Relaxed structures from a DFT study of Ca on In's site in InAl7N8 (Cm)

They can include metastable forms and reference structures, such as a clean host or a free molecule. Learned potentials proposed many of the starting structures, and made any amorphous part.

A periodic cell (Al28CaIn3N32, charge -1), relaxed in r2SCAN:
64
Lattice="-5.0701 6.3149 5.4776 5.0701 6.3149 -5.4776 -5.1002 6.3149 -5.4806" pbc="T T T"
Al -0.044 11.018 -8.208
N -0.739 9.454 -7.422
Al -2.625 9.467 -7.302
Al -2.508 12.629 -7.304
N -0.59 12.63 -7.294
Al -2.626 15.792 -7.302
N -2.88 6.315 -5.477
N 1.924 6.315 -5.451
In 0.009 9.46 -5.488
N 2.11 9.478 -5.476
In -5.075 12.63 -5.494
N -2.966 12.63 -5.469
Al -0.059 6.315 -5.438
Al -5.13 9.467 -5.423
N -3.168 9.472 -5.45
Al -0.037 12.629 -5.446
Al -5.13 15.793 -5.423
N -3.168 15.788 -5.45
Al -2.538 7.876 -4.531
Al 2.553 7.904 -4.513
N -5.755 10.961 -4.474
Al -2.542 11.046 -4.525
N -0.665 11.147 -4.494
Al -2.541 14.214 -4.525
N -5.755 14.299 -4.474
N -0.65 7.794 -4.445
N -5.784 8.076 -4.421
N -5.784 17.184 -4.42
N -3.187 4.718 -2.712
Al -0.015 4.748 -2.71
N 1.894 4.756 -2.698
Al -5.114 7.927 -2.731
N -3.186 7.911 -2.712
Al -0.014 7.881 -2.71
N 1.894 7.874 -2.698
Al -5.106 11.033 -2.732
N -3.197 11.02 -2.722
Al -0.034 11.086 -2.738
Al -5.106 14.226 -2.731
N -3.198 14.239 -2.722
N -0.77 12.63 -2.07
N -0.724 6.315 -1.96
N -5.809 9.49 -1.945
Al -2.5 3.159 -1.829
N -0.58 3.153 -1.812
Al -2.615 6.315 -1.828
Al -2.5 9.471 -1.829
N -0.58 9.477 -1.813
Al -7.574 12.63 -1.815
N -5.646 12.629 -1.835
Al -2.603 12.63 -1.847
N -3.155 6.315 0.028
In -5.061 9.485 -0.011
N -2.96 9.467 0.001
Ca -0.011 12.63 -0.02
Al -7.607 11.068 0.947
Al -2.532 4.736 0.955
N -5.734 7.798 0.983
Al -2.532 7.894 0.955
Al -2.517 11.041 0.965
N -5.72 11.151 1.032
Al -5.104 7.859 2.739
N -3.176 4.755 2.761
N -3.176 7.875 2.761

A periodic cell (Al28CaIn3N32, charge +1, atomic moments summing to 1.5 μB), relaxed in r2SCAN:
64
Lattice="-5.0701 6.3149 5.4776 5.0701 6.3149 -5.4776 -5.1002 6.3149 -5.4806" pbc="T T T"
Al -0.005 11.031 -8.171
N -0.731 9.47 -7.43
Al -2.614 9.476 -7.303
Al -2.51 12.63 -7.302
N -0.586 12.63 -7.294
Al -2.614 15.783 -7.303
N -2.982 6.315 -5.477
N 1.979 6.315 -5.454
Al -5.082 9.499 -5.459
N -3.152 9.476 -5.454
In -0.007 9.464 -5.484
N 2.099 9.48 -5.473
In -5.073 12.63 -5.491
N -2.967 12.63 -5.468
Al -5.081 15.76 -5.46
N -3.152 15.784 -5.454
Al -0.046 6.315 -5.44
Al -0.022 12.63 -5.441
N -0.658 7.785 -4.457
Al -2.552 7.867 -4.536
Al 2.507 7.922 -4.5
N -5.753 10.944 -4.47
Al -2.549 11.049 -4.524
N -0.668 11.166 -4.465
Al -2.549 14.211 -4.524
N -5.753 14.315 -4.471
N -5.782 8.117 -4.411
N -5.783 17.14 -4.41
Al 0.023 11.011 -2.753
N -3.175 4.719 -2.711
Al -0.02 4.76 -2.716
N 1.892 4.757 -2.7
Al -5.076 7.914 -2.695
N -3.175 7.911 -2.711
Al -0.02 7.869 -2.716
N 1.891 7.874 -2.7
Al -5.107 11.028 -2.724
N -3.197 11.02 -2.72
Al -5.108 14.231 -2.724
N -3.197 14.24 -2.72
N -0.777 12.63 -2.156
N -0.72 6.315 -1.953
N -5.801 9.474 -1.952
Al -2.686 12.63 -1.865
Al -2.501 3.162 -1.826
N -0.576 3.156 -1.808
Al -2.604 6.315 -1.823
Al -2.502 9.467 -1.826
N -0.576 9.474 -1.808
Al -7.581 12.63 -1.8
N -5.643 12.63 -1.822
N -3.149 6.315 0.031
In -5.077 9.48 -0.007
N -2.971 9.464 0.005
Ca -0.125 12.629 -0.034
Al -7.622 11.077 0.942
Al -2.533 4.739 0.953
N -5.738 7.779 1.013
Al -2.533 7.891 0.953
Al -2.564 11.023 0.978
N -5.727 11.16 1.021
Al -5.047 7.934 2.725
N -3.158 4.75 2.766
N -3.158 7.879 2.766

A periodic cell (Al28CaIn3N32, charge +3), relaxed in r2SCAN:
64
Lattice="-5.0701 6.3149 5.4776 5.0701 6.3149 -5.4776 -5.1002 6.3149 -5.4806" pbc="T T T"
N -1.027 11.889 -9.565
N -1.079 13.183 -9.491
Al 0.021 11.105 -8.044
N -0.705 9.498 -7.482
Al -2.575 9.442 -7.363
Al -2.59 15.765 -7.364
Al -2.511 12.594 -7.221
N -0.579 12.581 -7.068
N -3.157 9.431 -5.469
In 0.037 9.484 -5.501
N -3.144 15.776 -5.486
N 2.193 9.379 -5.443
N -3.021 12.594 -5.425
Al 2.278 7.742 -4.533
Al -2.45 7.848 -4.49
N -0.606 7.789 -4.484
N -5.741 10.954 -4.494
Al -2.493 11.05 -4.476
Al -2.536 14.184 -4.518
N -5.756 14.454 -4.466
N -0.633 11.118 -4.425
Al -0.034 4.765 -2.801
Al -5.069 11.008 -2.757
N -3.18 4.699 -2.714
N 1.89 4.743 -2.7
Al -0.018 7.84 -2.738
N 1.893 7.821 -2.676
N -3.188 7.87 -2.721
N -3.178 10.997 -2.719
Al 0 11.088 -2.674
Al -5.067 14.235 -2.733
N -3.171 14.222 -2.73
Al -5.061 7.758 -2.537
N -5.784 9.396 -2.077
N -0.707 6.287 -1.955
N -0.737 12.637 -1.978
Al -7.575 12.579 -1.857
N -5.681 12.617 -1.92
Al -2.494 3.117 -1.828
N -0.551 3.138 -1.842
Al -2.586 6.283 -1.807
N -0.581 9.445 -1.847
Al -2.504 9.467 -1.831
Al -2.604 12.607 -1.847
Ca 0.248 0.929 -0.287
Al 0.204 3.677 -0.251
Al 0.124 9.288 -0.165
In -5.077 9.469 -0.083
Al -5.239 12.607 -0.058
N -3.335 12.6 -0.069
In -0.028 6.415 0.028
N -2.932 9.503 0.013
N -7.97 12.626 -0.006
N -3.099 6.302 0.055
Al -5.046 6.281 0.151
N -5.742 7.803 0.947
Al -7.639 11.064 0.927
Al -2.752 11.129 0.904
Al -2.523 4.692 0.963
Al -2.542 7.916 0.967
N -5.752 11.121 0.967
Al -5.109 7.856 2.631
N -3.157 4.713 2.75
N -3.195 7.857 2.772

A periodic cell (Al28CaIn3N32, atomic moments summing to 0.7 μB), relaxed in r2SCAN:
64
Lattice="-5.0701 6.3149 5.4776 5.0701 6.3149 -5.4776 -5.1002 6.3149 -5.4806" pbc="T T T"
Al -0.029 11.009 -8.212
N -0.734 9.454 -7.434
Al -2.615 9.464 -7.319
Al -2.515 12.623 -7.307
N -0.591 12.625 -7.306
Al -2.639 15.795 -7.3
N -2.936 6.321 -5.472
Al -5.078 9.534 -5.492
N -3.157 9.469 -5.457
In -0.006 9.474 -5.493
N 2.103 9.484 -5.476
In -5.072 12.64 -5.496
N -2.965 12.626 -5.472
N -3.161 15.789 -5.452
Al -0.046 6.316 -5.444
N 1.958 6.322 -5.447
Al -0.033 12.627 -5.441
Al -5.116 15.797 -5.437
N -0.639 7.79 -4.454
Al -2.521 7.872 -4.535
Al 2.454 7.919 -4.506
N -5.757 10.941 -4.473
Al -2.532 11.051 -4.521
N -0.66 11.154 -4.481
Al -2.539 14.213 -4.527
N -5.752 14.305 -4.472
N -5.817 8.199 -4.361
N -5.76 17.208 -4.443
N -3.182 4.714 -2.711
Al -0.011 4.752 -2.729
N 1.898 4.752 -2.71
Al -5.069 7.917 -2.651
N -3.175 7.908 -2.715
Al -0.022 7.88 -2.709
N 1.89 7.875 -2.695
Al -5.094 11.042 -2.727
N -3.191 11.026 -2.72
Al -0.025 11.094 -2.719
Al -5.098 14.221 -2.729
N -3.189 14.231 -2.723
N -0.719 6.307 -1.963
N -5.814 9.487 -1.966
N -0.736 12.632 -2.012
Al -2.578 12.632 -1.852
N -0.575 3.15 -1.824
Al -2.502 3.152 -1.833
Al -2.604 6.303 -1.826
Al -2.49 9.479 -1.827
N -0.575 9.475 -1.817
Al -7.591 12.631 -1.809
N -5.653 12.626 -1.827
Ca -0.064 0.086 0.041
N -3.153 6.315 0.023
In -5.064 9.483 -0.005
N -2.962 9.468 -0.002
Al -7.622 11.072 0.943
Al -2.544 4.743 0.956
N -5.733 7.793 0.984
Al -2.53 7.892 0.95
Al -2.507 11.032 0.962
N -5.73 11.159 1.015
Al -5.093 7.847 2.736
N -3.17 4.754 2.761
N -3.171 7.874 2.755

A periodic cell (Al28CaIn3N32, charge +2, atomic moments summing to 0.7 μB), relaxed in r2SCAN:
64
Lattice="-5.0701 6.3149 5.4776 5.0701 6.3149 -5.4776 -5.1002 6.3149 -5.4806" pbc="T T T"
N -0.925 11.841 -9.644
N -1.074 13.231 -9.478
Al -0.004 11.125 -8.093
N -0.713 9.503 -7.492
Al -2.587 9.456 -7.36
Al -2.607 15.769 -7.35
Al -2.499 12.607 -7.249
N -0.574 12.579 -7.061
N -3.164 9.427 -5.466
In 0.046 9.474 -5.516
In -5.109 12.719 -5.469
N -3.158 15.79 -5.474
N 2.195 9.375 -5.432
N -3.007 12.603 -5.433
Al 2.326 7.728 -4.494
N -0.614 7.802 -4.474
Al -2.459 7.856 -4.493
N -5.74 10.951 -4.499
Al -2.499 11.052 -4.486
Al -2.534 14.192 -4.521
N -5.753 14.44 -4.475
N -0.636 11.105 -4.443
Al -0.026 4.766 -2.784
Al -5.073 11.005 -2.759
N -3.184 4.701 -2.704
N 1.872 4.749 -2.686
N 1.854 7.844 -2.65
N -3.201 7.875 -2.717
Al -0.03 7.856 -2.727
N -3.186 10.997 -2.726
Al -0.014 11.086 -2.695
Al -5.069 14.243 -2.74
N -3.177 14.229 -2.732
Al -5.097 7.749 -2.571
N -5.795 9.403 -2.067
N -0.723 6.294 -1.956
N -0.765 12.637 -2.046
Al -7.551 12.59 -1.864
N -5.662 12.62 -1.925
Al -2.501 3.12 -1.821
N -0.567 3.131 -1.839
Al -2.6 6.288 -1.805
Al -2.512 9.472 -1.826
N -0.596 9.464 -1.838
Al -2.619 12.611 -1.845
Ca 0.236 0.716 -0.275
Al 0.169 3.592 -0.221
Al 0.096 9.335 -0.14
In -5.055 9.482 -0.082
N -3.334 12.603 -0.055
N -2.916 9.519 0.026
N -7.892 12.626 -0.016
Al -5.245 12.61 -0.038
Al -5.054 6.285 0.149
N -3.103 6.305 0.062
N -5.736 7.818 0.944
Al -7.629 11.065 0.94
Al -2.667 11.157 0.936
Al -2.524 4.693 0.964
Al -2.538 7.921 0.966
N -5.748 11.115 0.984
Al -5.113 7.861 2.64
N -3.161 4.724 2.753
N -3.192 7.86 2.77

A periodic cell (Al28CaIn3N32, charge +2, atomic moments summing to 2.2 μB), relaxed in r2SCAN:
64
Lattice="-5.0701 6.3149 5.4776 5.0701 6.3149 -5.4776 -5.1002 6.3149 -5.4806" pbc="T T T"
Al -0.009 11.036 -8.163
N -0.738 9.474 -7.436
Al -2.62 9.481 -7.305
Al -2.516 12.63 -7.301
N -0.589 12.63 -7.293
Al -2.62 15.778 -7.305
N -2.888 6.315 -5.463
N 1.975 6.315 -5.457
Al -5.086 9.508 -5.466
N -3.158 9.479 -5.454
In -0.007 9.47 -5.491
N 2.1 9.473 -5.464
In -5.078 12.63 -5.489
N -2.975 12.63 -5.47
Al -5.086 15.751 -5.466
N -3.158 15.781 -5.454
Al -0.028 6.315 -5.446
Al -0.026 12.63 -5.44
N -0.661 7.779 -4.467
Al -2.546 7.927 -4.501
Al 2.505 7.911 -4.502
N -5.762 10.941 -4.468
Al -2.554 11.057 -4.522
N -0.672 11.164 -4.464
Al -2.554 14.202 -4.522
N -5.762 14.318 -4.468
N -5.774 8.105 -4.418
N -5.774 17.154 -4.417
Al 0.017 11.004 -2.757
N -3.178 4.716 -2.704
Al -0.021 4.764 -2.713
N 1.89 4.758 -2.706
Al -5.079 7.908 -2.686
N -3.178 7.914 -2.704
Al -0.021 7.865 -2.713
N 1.89 7.872 -2.706
Al -5.106 11.021 -2.727
N -3.2 11.022 -2.718
Al -5.106 14.239 -2.727
N -3.2 14.237 -2.718
N -0.775 12.63 -2.143
N -0.723 6.315 -1.954
N -5.808 9.47 -1.958
Al -7.563 12.63 -1.859
Al -2.689 12.63 -1.863
Al -2.505 3.155 -1.82
N -0.578 3.157 -1.811
Al -2.604 6.315 -1.817
Al -2.504 9.475 -1.82
N -0.578 9.473 -1.811
N -5.646 12.63 -1.818
Ca -0.071 12.629 -0.054
N -3.154 6.315 0.033
In -5.077 9.475 -0.014
N -2.97 9.472 0.013
Al -2.541 4.74 0.952
N -5.742 7.781 1.014
Al -2.541 7.89 0.952
Al -7.616 11.017 0.977
Al -2.565 11.034 0.976
N -5.731 11.165 1.011
Al -5.054 7.94 2.721
N -3.165 4.752 2.772
N -3.165 7.878 2.772

A periodic cell (Al56CaIn7N64, charge -1), relaxed in r2SCAN:
128
Lattice="-10.1702 -6.3149 -0.003 10.1702 -6.3149 0.003 0.0301 -6.3149 10.9582" pbc="T T T"
N -2.973 -9.467 -0.001
N 1.935 -9.467 0.029
N -7.95 -6.315 0.002
Al -5.142 -6.315 0.04
N -3.171 -6.315 0.025
N 2.123 -6.315 0.006
Al 5.087 -6.314 0.041
N 7.038 -6.315 0.026
N -2.974 -3.163 0
N 1.935 -3.163 0.029
Al -0.032 -9.473 0.059
Al -0.032 -3.156 0.059
Al -7.612 -7.878 0.949
Al 2.558 -11.067 0.952
Al -2.512 -11.037 0.964
N -0.662 -7.984 1.016
Al -2.541 -7.893 0.953
Al 2.553 -7.893 0.955
Al 7.658 -7.907 0.967
N -5.724 -7.799 1.029
N 4.432 -7.775 1.018
N 4.432 -4.854 1.019
N -5.724 -4.831 1.029
Al -2.54 -4.736 0.952
Al 2.553 -4.736 0.955
N -0.661 -4.646 1.016
N -0.682 -10.867 1.062
N -0.682 -1.762 1.062
N -3.184 -11.068 2.773
Al 5.088 -11.066 2.765
Al -0.012 -11.021 2.751
N 1.915 -11.034 2.772
N -8.256 -7.912 2.769
Al -5.082 -7.879 2.762
N -3.167 -7.876 2.771
Al -0.009 -7.913 2.757
N 1.91 -7.912 2.764
Al 5.08 -7.875 2.761
N 6.987 -7.876 2.776
N -3.167 -4.754 2.77
Al 5.08 -4.755 2.762
Al -0.009 -4.717 2.757
N 1.91 -4.718 2.764
Al -0.013 -1.608 2.751
N -0.702 -9.462 3.547
N -5.786 -6.315 3.527
N 4.373 -6.315 3.528
N -0.702 -3.167 3.545
Al -2.486 -12.63 3.65
N -0.568 -12.63 3.672
Al 2.489 -12.63 3.653
Al -7.575 -9.468 3.651
N -5.654 -9.473 3.667
Al -2.587 -9.476 3.657
Al 2.595 -9.476 3.654
N 4.516 -9.471 3.669
Al 7.583 -9.469 3.66
Al -2.482 -6.315 3.658
N -0.565 -6.315 3.664
Al 2.485 -6.315 3.654
In -5.06 -12.63 5.476
N -2.95 -12.63 5.486
Al -0.007 -12.63 5.514
N 1.947 -12.63 5.511
In -10.135 -9.463 5.478
N -8.025 -9.471 5.486
Al -5.092 -9.473 5.515
N -3.143 -9.474 5.508
In 0.036 -9.482 5.481
N 2.145 -9.474 5.489
Al 5.078 -9.471 5.518
N 7.028 -9.47 5.511
In -5.057 -6.315 5.48
N -2.947 -6.315 5.489
Al -0.007 -6.315 5.514
N 1.949 -6.315 5.507
Al -2.517 -14.207 6.436
Al 2.567 -14.209 6.438
Al -7.605 -11.05 6.439
Al -2.517 -11.052 6.436
Al 2.567 -11.051 6.438
Al 7.656 -11.05 6.441
Al -2.514 -7.894 6.438
Al 2.565 -7.894 6.442
N -0.64 -14.092 6.497
N -0.64 -11.168 6.497
N -5.725 -10.938 6.491
N 4.444 -10.939 6.495
N -5.727 -8.006 6.493
N 4.445 -8.006 6.494
N -0.638 -7.794 6.469
N -0.638 -4.836 6.469
N -3.159 -14.229 8.24
Al 0.004 -14.193 8.24
N 1.922 -14.187 8.245
N -8.248 -11.067 8.238
Al 0.004 -11.066 8.24
N 1.922 -11.072 8.244
Al -5.074 -11.034 8.233
N -3.159 -11.031 8.24
Al 5.091 -11.029 8.239
N 6.996 -11.023 8.24
Al -5.079 -7.915 8.236
N -3.175 -7.921 8.237
Al -0.005 -7.86 8.222
N 1.922 -7.878 8.242
Al 5.096 -7.911 8.236
Al -0.005 -4.77 8.222
N -0.737 -6.315 8.895
N -0.698 -12.63 9.002
N -5.784 -9.475 9
N 4.387 -9.469 9.003
Al -2.472 -15.791 9.133
N -0.552 -15.787 9.143
Al 2.495 -15.791 9.136
Al -7.552 -12.63 9.144
N -5.622 -12.63 9.125
Al -2.591 -12.63 9.133
Al 2.613 -12.63 9.137
N 4.533 -12.629 9.147
Al 7.604 -12.63 9.113
Al -2.472 -9.469 9.133
N -0.553 -9.472 9.143
Al 2.495 -9.469 9.136
In 0.044 -12.63 10.95
Ca 0.021 -6.315 10.937
In -5.047 -9.468 10.954
In 5.124 -9.477 10.956

A periodic cell (Al56CaIn7N64, atomic moments summing to 0.7 μB), relaxed in r2SCAN:
128
Lattice="-10.1702 -6.3149 -0.003 10.1702 -6.3149 0.003 0.0301 -6.3149 10.9582" pbc="T T T"
Ca -0.07 -12.53 0.016
N -2.991 -9.46 0.004
N 1.935 -9.471 0.025
Al 0.009 -9.407 0.01
N -8.012 -6.306 0.002
Al -5.135 -6.313 0.035
N -3.167 -6.313 0.024
N 2.124 -6.319 0.006
Al 5.082 -6.314 0.037
N 7.057 -6.304 0.034
N -2.964 -3.161 0.003
N 1.939 -3.162 0.025
Al -0.024 -3.14 0.049
Al 2.571 -11.071 0.949
Al -7.636 -7.872 0.946
Al -2.619 -11.023 0.976
N -0.668 -7.992 1.017
Al -2.556 -7.885 0.955
Al 2.563 -7.889 0.957
Al 7.665 -7.913 0.971
N -5.743 -7.783 1.026
N 4.439 -7.776 1.015
N 4.439 -4.851 1.016
N -5.725 -4.835 1.024
Al -2.538 -4.736 0.955
Al 2.553 -4.736 0.954
N -0.658 -4.634 1.014
N -0.664 -1.723 1.042
N -0.724 -10.757 1.135
Al -0.007 -1.616 2.746
N -3.195 -11.068 2.784
Al 0.027 -11.038 2.835
N 1.918 -11.039 2.77
N -8.259 -7.914 2.771
Al -5.093 -7.878 2.759
N -3.174 -7.876 2.768
Al -0.002 -7.905 2.757
N 1.91 -7.916 2.762
Al 5.084 -7.876 2.76
N 6.993 -7.878 2.773
Al -5.081 -4.752 2.761
N -3.169 -4.754 2.768
Al 5.062 -4.755 2.768
Al -0.006 -4.719 2.755
N 1.913 -4.721 2.764
N -0.712 -9.468 3.53
N -5.784 -6.314 3.526
N 4.373 -6.32 3.527
N -0.702 -3.168 3.537
Al -2.495 -12.636 3.657
N -0.57 -12.633 3.669
Al 2.5 -12.642 3.657
Al -7.576 -9.471 3.653
N -5.656 -9.473 3.668
Al -2.61 -9.47 3.662
Al 2.606 -9.473 3.654
N 4.519 -9.471 3.667
Al 7.583 -9.473 3.66
Al -2.487 -6.313 3.656
N -0.566 -6.319 3.663
Al 2.487 -6.316 3.656
In -5.061 -12.632 5.476
N -2.949 -12.633 5.487
Al -0.005 -12.638 5.523
N 1.945 -12.634 5.508
In -10.135 -9.467 5.474
N -8.028 -9.472 5.486
Al -5.095 -9.474 5.518
N -3.141 -9.475 5.509
In 0.034 -9.481 5.494
N 2.138 -9.478 5.483
Al 5.081 -9.474 5.517
N 7.029 -9.472 5.51
In -5.057 -6.317 5.48
N -2.947 -6.316 5.487
Al -0.005 -6.316 5.513
N 1.946 -6.318 5.506
Al -2.52 -14.211 6.436
Al 2.57 -14.212 6.437
Al -7.602 -11.052 6.433
Al -2.522 -11.056 6.438
Al 2.569 -11.055 6.436
Al 7.654 -11.049 6.435
Al -2.52 -7.894 6.436
Al 2.567 -7.896 6.438
N -0.641 -14.098 6.498
N -0.642 -11.171 6.494
N -5.724 -10.941 6.492
N 4.444 -10.94 6.495
N -5.725 -8.007 6.495
N 4.445 -8.009 6.492
N -0.641 -7.792 6.475
N -0.64 -4.841 6.471
N -3.161 -14.231 8.241
Al 0.008 -14.192 8.235
N 1.923 -14.192 8.244
N -8.246 -11.066 8.234
Al 0.006 -11.071 8.24
N 1.922 -11.078 8.241
Al -5.074 -11.038 8.234
N -3.159 -11.034 8.242
Al 5.092 -11.032 8.237
N 7.002 -11.026 8.24
Al -5.075 -7.916 8.236
N -3.167 -7.919 8.239
Al 0.008 -7.873 8.232
N 1.926 -7.881 8.237
Al 5.092 -7.91 8.234
Al 0.008 -4.768 8.212
N -0.721 -6.318 8.91
N -0.697 -12.636 9.003
N -5.777 -9.476 9.001
N 4.386 -9.473 8.995
Al -2.485 -15.79 9.133
N -0.556 -15.795 9.149
Al 2.51 -15.793 9.124
Al -7.568 -12.632 9.145
N -5.635 -12.632 9.131
Al -2.591 -12.632 9.131
Al 2.616 -12.632 9.134
N 4.538 -12.632 9.149
Al 7.6 -12.631 9.107
Al -2.47 -9.473 9.133
N -0.552 -9.477 9.14
Al 2.495 -9.474 9.129
In 0.045 -12.614 10.948
In -5.039 -9.47 10.952
In 5.093 -9.461 10.952

A periodic cell (Al28CaIn3N32, net moment 1 μB), relaxed in HSE06:
64
Lattice="-5.0701 6.3149 5.4776 5.0701 6.3149 -5.4776 -5.1002 6.3149 -5.4806" pbc="T T T"
Al -0.03 11.006 -8.217
N -0.728 9.455 -7.426
Al -2.612 9.461 -7.32
Al -2.512 12.621 -7.306
N -0.588 12.622 -7.305
Al -2.637 15.8 -7.297
N -2.931 6.329 -5.473
Al -5.074 9.548 -5.493
N -3.155 9.469 -5.458
In -0.006 9.478 -5.491
N 2.101 9.48 -5.475
In -5.076 12.64 -5.491
N -2.975 12.626 -5.475
N -3.165 15.785 -5.453
Al -0.047 6.311 -5.446
N 1.956 6.32 -5.448
Al -0.032 12.625 -5.441
Al -5.122 15.802 -5.428
N -0.63 7.793 -4.459
Al -2.512 7.876 -4.535
Al 2.438 7.913 -4.505
N -5.754 10.946 -4.473
Al -2.537 11.054 -4.524
N -0.663 11.153 -4.482
Al -2.546 14.212 -4.53
N -5.751 14.3 -4.476
N -5.82 8.204 -4.35
N -5.764 17.218 -4.442
N -3.179 4.715 -2.714
Al -0.013 4.75 -2.733
N 1.898 4.751 -2.706
N -3.172 7.905 -2.717
Al -0.023 7.88 -2.708
N 1.892 7.876 -2.691
Al -5.097 11.043 -2.725
N -3.189 11.021 -2.722
Al -0.023 11.081 -2.723
Al -5.1 14.222 -2.733
N -3.186 14.233 -2.721
Al -5.062 7.916 -2.632
N -0.711 6.306 -1.956
N -5.808 9.483 -1.96
N -0.74 12.632 -2.033
Al -2.588 12.629 -1.853
N -0.574 3.148 -1.819
Al -2.501 3.157 -1.833
Al -2.599 6.301 -1.827
Al -2.488 9.475 -1.825
N -0.575 9.471 -1.811
Al -7.588 12.631 -1.811
N -5.651 12.629 -1.826
Ca -0.057 0.092 0.039
N -3.151 6.314 0.021
In -5.067 9.484 -0.001
N -2.97 9.466 -0.003
Al -7.627 11.072 0.937
Al -2.543 4.742 0.955
N -5.737 7.792 0.979
Al -2.53 7.892 0.951
Al -2.51 11.03 0.962
N -5.732 11.153 1.011
Al -5.09 7.855 2.727
N -3.168 4.755 2.759
N -3.169 7.873 2.755

A periodic cell (Al28CaIn3N32, charge -1), relaxed in HSE06:
64
Lattice="-5.0701 6.3149 5.4776 5.0701 6.3149 -5.4776 -5.1002 6.3149 -5.4806" pbc="T T T"
Al -0.045 11.017 -8.209
N -0.736 9.454 -7.414
Al -2.626 9.467 -7.302
Al -2.509 12.629 -7.303
N -0.592 12.63 -7.295
Al -2.626 15.792 -7.302
N -2.887 6.315 -5.477
N 1.924 6.315 -5.451
In 0.009 9.46 -5.486
N 2.103 9.478 -5.476
In -5.075 12.63 -5.492
N -2.973 12.63 -5.468
Al -0.06 6.315 -5.438
Al -5.131 9.467 -5.422
N -3.167 9.472 -5.449
Al -0.038 12.629 -5.447
Al -5.131 15.793 -5.423
N -3.168 15.788 -5.45
Al -2.537 7.876 -4.532
Al 2.554 7.904 -4.514
N -5.753 10.966 -4.477
Al -2.541 11.046 -4.526
N -0.662 11.142 -4.497
Al -2.54 14.213 -4.526
N -5.752 14.294 -4.477
N -0.648 7.799 -4.449
N -5.782 8.071 -4.424
N -5.782 17.188 -4.423
N -3.186 4.718 -2.713
Al -0.015 4.749 -2.711
N 1.894 4.755 -2.698
Al -5.115 7.928 -2.731
N -3.186 7.911 -2.712
Al -0.015 7.881 -2.711
N 1.895 7.874 -2.698
Al -5.106 11.032 -2.732
N -3.197 11.02 -2.723
Al -0.035 11.086 -2.738
Al -5.107 14.227 -2.732
N -3.197 14.24 -2.723
N -0.767 12.63 -2.062
N -0.721 6.315 -1.952
N -5.806 9.49 -1.936
Al -2.501 3.159 -1.828
N -0.58 3.153 -1.813
Al -2.616 6.315 -1.828
Al -2.501 9.471 -1.828
N -0.581 9.477 -1.813
Al -7.576 12.63 -1.814
N -5.647 12.629 -1.835
Al -2.604 12.63 -1.847
N -3.155 6.315 0.028
In -5.061 9.485 -0.009
N -2.967 9.467 0.002
Ca -0.011 12.63 -0.019
Al -7.606 11.068 0.946
Al -2.531 4.736 0.954
N -5.732 7.802 0.98
Al -2.531 7.894 0.954
Al -2.516 11.041 0.964
N -5.718 11.146 1.029
Al -5.105 7.859 2.739
N -3.175 4.755 2.761
N -3.176 7.875 2.761

A periodic cell (Al28CaIn3N32, net moment 1 μB), relaxed in HSE06:
64
Lattice="-5.0701 6.3149 5.4776 5.0701 6.3149 -5.4776 -5.1002 6.3149 -5.4806" pbc="T T T"
Al -0.038 11.032 -8.218
N -0.734 9.472 -7.417
Al -2.618 9.48 -7.29
Al -2.512 12.63 -7.295
N -0.593 12.63 -7.289
Al -2.617 15.779 -7.29
N 1.948 6.314 -5.457
In 0.005 9.458 -5.484
N 2.103 9.482 -5.473
In -5.075 12.63 -5.487
N -2.972 12.63 -5.459
Al -0.032 12.63 -5.451
Al -0.059 6.315 -5.423
Al -5.121 9.47 -5.411
N -3.163 9.472 -5.444
Al -5.12 15.789 -5.411
N -3.162 15.788 -5.444
Al -2.547 7.87 -4.529
Al 2.559 7.913 -4.508
N -5.754 10.96 -4.47
Al -2.556 11.043 -4.525
N -0.67 11.161 -4.468
Al -2.557 14.216 -4.525
N -5.755 14.299 -4.47
N -0.652 7.799 -4.447
N -5.765 8.039 -4.447
N -5.765 17.221 -4.447
Al 0.019 10.988 -2.764
N -3.185 4.722 -2.71
Al -0.013 4.761 -2.708
N 1.899 4.757 -2.7
Al -5.108 7.912 -2.74
N -3.185 7.908 -2.711
Al -0.012 7.87 -2.709
N 1.9 7.873 -2.701
Al -5.116 11.019 -2.729
N -3.202 11.016 -2.718
Al -5.116 14.24 -2.729
N -3.202 14.243 -2.718
N -0.8 12.63 -2.192
N -0.718 6.315 -1.945
N -5.804 9.473 -1.94
Al -2.725 12.629 -1.852
Al -2.506 3.172 -1.826
N -0.579 3.155 -1.801
Al -2.611 6.315 -1.826
Al -2.505 9.458 -1.826
N -0.579 9.475 -1.8
Al -7.552 12.63 -1.803
N -5.627 12.63 -1.824
Ca -0.049 12.63 -0.113
N -3.156 6.315 0.032
In -5.065 9.486 -0.007
N -2.967 9.463 0.005
N -8.001 12.63 -0.004
Al -7.617 11.075 0.949
Al -2.527 4.739 0.952
N -5.741 7.784 1.009
Al -2.527 7.891 0.952
Al -2.512 11.031 0.971
N -5.722 11.146 1.031
Al -5.051 7.956 2.714
N -3.161 4.754 2.773
N -3.162 7.876 2.773
